Relaxed point defects in BaScAgTe3 (Cmcm)

Each is one defect in a periodic cell, named by the atoms that it adds and removes. Nearby atoms may have rearranged, and its site needn't be the most stable one. Unless it was free, the lattice is the bulk crystal's, which may come from another functional.

Sc in place of one Ag atom (Ag7Ba8Sc9Te24, charge +2), loosely relaxed in r2SCAN+rVV10:
48
Lattice="-6.6226 -7.3859 0 4.4151 0 11.1483 -11.0376 7.3859 0" pbc="T T T"
Sc -13.274 0.003 0.021
Te -11.049 -2.005 0.441
Te -2.218 -2.003 0.434
Te -8.833 5.389 0.457
Te -6.624 -1.921 0.601
Te -6.646 -6.285 2.784
Ba -4.359 -3.697 2.784
Ba -8.858 -3.621 2.79
Ag -11.047 -0.61 2.793
Ag -2.184 -0.608 2.79
Ag -15.456 -0.506 2.778
Sc -6.628 -0.288 2.825
Te -13.202 1.088 2.787
Te -8.907 1.148 2.766
Te -4.352 1.126 2.773
Ba -11.054 3.854 2.769
Ba -6.633 3.894 2.779
Te -6.608 -1.956 5.011
Te -11.043 -2.018 5.137
Te -2.21 -2.014 5.138
Te -8.838 5.384 5.102
Sc 0.023 -0.014 5.546
Sc -13.272 -0.012 5.588
Sc -8.958 0.005 5.717
Sc -4.286 0.012 5.683
Te -4.425 -5.398 6.044
Te -6.624 1.935 5.973
Te -11.055 1.996 6.026
Te -2.188 1.999 6.032
Ag -10.989 0.526 8.345
Ag -6.57 0.531 8.322
Ba -8.814 3.593 8.323
Ba -6.621 -3.842 8.377
Ba -2.194 -3.843 8.368
Te -4.403 -1.171 8.359
Te -8.797 -1.136 8.374
Te -0.015 -1.132 8.353
Ag -2.226 0.532 8.361
Ag 2.194 0.518 8.377
Ba -4.425 3.599 8.357
Te -6.611 6.282 8.358
Te -4.383 -5.388 10.694
Te -2.217 1.948 10.71
Te -11.031 1.984 10.68
Te -6.641 1.983 10.659
Sc -4.538 0.019 11.039
Sc 0.119 0.01 11.016
Sc -6.594 7.365 11.139

Sc in place of one Ba atom (Ag8Ba7Sc9Te24, charge +1), relaxed in r2SCAN+rVV10:
48
Lattice="-6.6226 -7.3859 0 4.4151 0 11.1483 -11.0376 7.3859 0" pbc="T T T"
Sc -8.718 0.018 0.019
Sc -4.429 -0.055 0.075
Sc -0.078 0.005 0.069
Te -6.648 -2.075 0.451
Te -2.173 -2.063 0.483
Te -11.194 -2.012 0.599
Te -8.637 5.32 0.588
Te -6.802 -6.239 2.807
Ba -4.426 -3.675 2.783
Ba -8.978 -3.645 2.786
Sc -13.198 -1.94 2.78
Ag -6.662 -0.678 2.779
Ag -2.402 -0.573 2.784
Ag -15.737 -0.429 2.763
Ag -10.613 -0.357 2.789
Te -13.218 0.939 2.778
Te -4.546 1.106 2.793
Te -8.547 1.312 2.759
Ba -10.963 3.732 2.776
Te -11.197 -2.026 4.958
Te -8.652 5.338 4.98
Te -6.644 -2.074 5.11
Te -2.177 -2.066 5.09
Sc -4.428 -0.067 5.546
Sc -8.698 0.059 5.461
Sc -0.065 -0.043 5.605
Sc -13.238 0.015 5.779
Te -4.424 -5.451 6.026
Te -2.222 1.93 6.033
Te -11.016 1.959 6.007
Te -6.57 1.968 6.043
Ba -2.211 -3.803 8.335
Te -8.857 -1.195 8.253
Te 0.043 -1.18 8.334
Ag -11.021 0.517 8.337
Ag -6.671 0.486 8.337
Ag 2.274 0.472 8.349
Ba -8.806 3.541 8.329
Ba -6.628 -3.865 8.372
Te -4.449 -1.178 8.407
Ag -2.202 0.441 8.353
Ba -4.399 3.469 8.362
Te -6.57 6.196 8.442
Te -4.427 -5.446 10.68
Te -11.046 1.937 10.683
Te -6.606 1.934 10.688
Te -2.156 1.93 10.653
Sc -8.841 0.005 10.905

One Ag vacancy (Ag15Ba16Sc16Te48, charge -1), relaxed in r2SCAN+rVV10:
95
Lattice="8.8301 0 -11.1483 -8.8301 0 -11.1483 0 14.7719 0" pbc="T T T"
Sc -0.001 14.757 -22.289
Te -0.003 5.438 -21.784
Te 0.002 1.126 -19.513
Ba -2.183 3.867 -19.514
Ba 2.176 3.89 -19.512
Te -2.029 8.365 -19.514
Te 2.029 8.363 -19.514
Ba 0.001 11.158 -19.512
Te -0.004 5.437 -17.245
Te -2.213 12.767 -17.195
Te 2.207 12.768 -17.192
Sc -2.172 7.366 -16.76
Sc 2.168 7.365 -16.756
Sc -0.002 14.759 -16.739
Te -2.218 1.974 -16.277
Te 2.219 1.975 -16.275
Te -4.4 9.365 -16.27
Te 4.405 9.363 -16.269
Te 0.002 9.387 -16.247
Ba 0 3.609 -14.023
Ag -2.2 0.518 -13.946
Ag 2.205 0.52 -13.946
Ba -4.416 3.576 -13.943
Ba 4.415 3.576 -13.939
Te -6.613 6.257 -13.94
Te -2.212 6.254 -13.943
Te 2.215 6.255 -13.941
Ag -4.41 7.907 -13.94
Ag 0.001 7.892 -13.938
Ag 4.417 7.904 -13.939
Ba -2.211 10.956 -13.93
Ba 2.215 10.954 -13.931
Te -4.415 13.644 -13.94
Te 0.001 13.636 -13.942
Te 4.416 13.645 -13.94
Te -6.61 1.974 -11.603
Te -2.194 1.983 -11.624
Te 2.194 1.984 -11.622
Te 6.613 1.973 -11.603
Te -4.425 9.365 -11.611
Te 0.005 9.365 -11.613
Te 4.431 9.365 -11.612
Sc -2.214 7.366 -11.165
Sc 2.22 7.367 -11.16
Sc -0.002 14.754 -11.155
Sc -6.662 7.366 -11.124
Sc 6.664 7.365 -11.126
Sc -4.404 14.759 -11.14
Sc 4.397 14.759 -11.139
Te -4.409 5.39 -10.681
Te -0.001 5.379 -10.697
Te 4.405 5.388 -10.683
Te -6.622 12.767 -10.686
Te -2.22 12.761 -10.673
Te 2.215 12.76 -10.674
Te 6.618 12.768 -10.684
Te -4.436 1.141 -8.364
Te -0.002 1.103 -8.364
Te 4.432 1.135 -8.365
Ba -2.213 3.802 -8.365
Ba 2.212 3.799 -8.366
Ag 0.002 6.83 -8.363
Ag -4.47 6.914 -8.364
Ag 4.471 6.913 -8.367
Te -2.201 8.485 -8.368
Te 2.204 8.487 -8.366
Ba -4.478 11.057 -8.364
Ba 4.476 11.057 -8.365
Ba -0.001 11.176 -8.364
Ag -6.624 14.233 -8.365
Ag 2.232 14.247 -8.364
Ag 6.626 14.239 -8.365
Ag -2.244 14.251 -8.366
Te 4.405 5.387 -6.051
Te -2.22 12.762 -6.055
Te 2.214 12.759 -6.054
Te -4.408 5.387 -6.049
Te -0.002 5.376 -6.032
Sc -2.216 7.364 -5.576
Sc 2.218 7.366 -5.574
Sc -4.403 14.761 -5.59
Sc -0.001 14.754 -5.576
Sc 4.396 14.758 -5.591
Te -2.194 1.984 -5.107
Te 2.194 1.983 -5.109
Te 0.001 9.363 -5.12
Ag -2.2 0.518 -2.784
Ag 2.204 0.518 -2.785
Te -2.213 6.254 -2.793
Ag 0.002 7.892 -2.793
Ba -2.211 10.955 -2.805
Ba 2.212 10.954 -2.804
Te 0.001 13.635 -2.789
Ba 0.001 3.61 -2.711
Te 0.002 9.387 -0.485
